Relaxed crystal structures

SrBi2O4 (I4/mmm), relaxed in r2SCAN+rVV10:
{"group": "I4/mmm", "cell": {"a": 3.951, "c": 15.615}, "sites": [["Sr", "2a", 0, 0, 0], ["Bi", "4e", 0, 0, 0.3368], ["O", "8g", 0, 0.5, 0.1038]]}

Pb2ThO4 (I4/mmm), relaxed in r2SCAN+rVV10:
{"group": "I4/mmm", "cell": {"a": 3.993, "c": 15.408}, "sites": [["Th", "2a", 0, 0, 0], ["Pb", "4e", 0, 0, 0.334], ["O", "8g", 0, 0.5, 0.0895]]}

CaBi2O4 (I4/mmm), relaxed in r2SCAN+rVV10:
{"group": "I4/mmm", "cell": {"a": 3.878, "c": 15.399}, "sites": [["Ca", "2a", 0, 0, 0], ["Bi", "4e", 0, 0, 0.3418], ["O", "8g", 0, 0.5, 0.0955]]}

CaBi2O4 (C2/m), relaxed in r2SCAN+rVV10:
{"group": "C2/m", "cell": {"a": 18.938, "b": 4.231, "c": 5.864, "beta": 94.41}, "sites": [["Ca", "4i", 0.2358, 0, 0.2573], ["Bi", "4i", 0.1054, 0, 0.8056], ["Bi", "4i", 0.422, 0, 0.717], ["O", "4i", 0.0996, 0, 0.1776], ["O", "4i", 0.2113, 0, 0.8595], ["O", "4i", 0.3216, 0, 0.5615], ["O", "4i", 0.4078, 0, 0.0761]]}

Bi2HgO4 (C2/m), relaxed in r2SCAN+rVV10:
{"group": "C2/m", "cell": {"a": 12.932, "b": 4.01, "c": 5.798, "beta": 121.3}, "sites": [["Hg", "2a", 0, 0, 0], ["Bi", "4i", 0.3152, 0, 0.3035], ["O", "4i", 0.1595, 0, 0.3483], ["O", "4i", 0.1762, 0, 0.879]]}

Bi2HgO4 (P21/c), relaxed in r2SCAN+rVV10:
{"group": "P2_1/a", "cell": {"a": 12.247, "b": 4.044, "c": 5.852, "beta": 121.74}, "sites": [["Hg", "2a", 0, 0, 0], ["Bi", "4e", 0.3183, -0.2066, 0.3019], ["O", "4e", 0.1515, 0.8156, 0.3354], ["O", "4e", 0.1757, 0.7939, 0.8738]]}

Bi2HgO4 (P-1), relaxed in r2SCAN+rVV10:
{"group": "P-1", "cell": {"a": 6.023, "b": 4.265, "c": 5.997, "alpha": 82.12, "beta": 127.19, "gamma": 96.34}, "sites": [["Hg", "1a", 0, 0, 0], ["Bi", "2i", 0.6447, 0.6959, 0.3024], ["O", "2i", 0.2729, 0.6646, 0.2648], ["O", "2i", 0.4593, 0.772, 0.8568]]}

Bi2HgO4 (P21/c), relaxed in r2SCAN+rVV10:
{"group": "P2_1/c", "cell": {"a": 5.3, "b": 4.236, "c": 11.933, "beta": 115.56}, "sites": [["Hg", "2a", 0, 0, 0], ["Bi", "4e", 0.6432, 0.6438, 0.1693], ["O", "4e", 0.2725, 0.6653, 0.0044], ["O", "4e", 0.465, 0.6588, 0.3029]]}

Bi2CdO4 (C2/m), relaxed in r2SCAN+rVV10:
{"group": "C2/m", "cell": {"a": 11.731, "b": 3.829, "c": 5.577, "beta": 109.49}, "sites": [["Bi", "4i", 0.3443, 0, 0.3098], ["Cd", "2a", 0, 0, 0], ["O", "4i", 0.1662, 0, 0.8936], ["O", "4i", 0.4821, 0, 0.7301]]}

Bi2HgO4 (C2/m), relaxed in r2SCAN+rVV10:
{"group": "C2/m", "cell": {"a": 10.762, "b": 4.1, "c": 5.693, "beta": 109.25}, "sites": [["Bi", "4i", 0.3387, 0, 0.3098], ["Hg", "2a", 0, 0, 0], ["O", "4i", 0.1644, 0, 0.8625], ["O", "4i", 0.4717, 0, 0.7161]]}

Bi2HgO4 (C2/m), relaxed in r2SCAN+rVV10:
{"group": "C2/m", "cell": {"a": 12.723, "b": 3.491, "c": 11.885, "beta": 119.64}, "sites": [["Bi", "4i", 0.2104, 0, 0.3553], ["Bi", "4i", 0.3458, 0, 0.1453], ["Hg", "2a", 0, 0, 0], ["Hg", "2c", 0, 0, 0.5], ["O", "4i", 0.0252, 0, 0.8443], ["O", "4i", 0.1665, 0, 0.654], ["O", "4i", 0.2979, 0, 0.9454], ["O", "4i", 0.3474, 0, 0.5593]]}
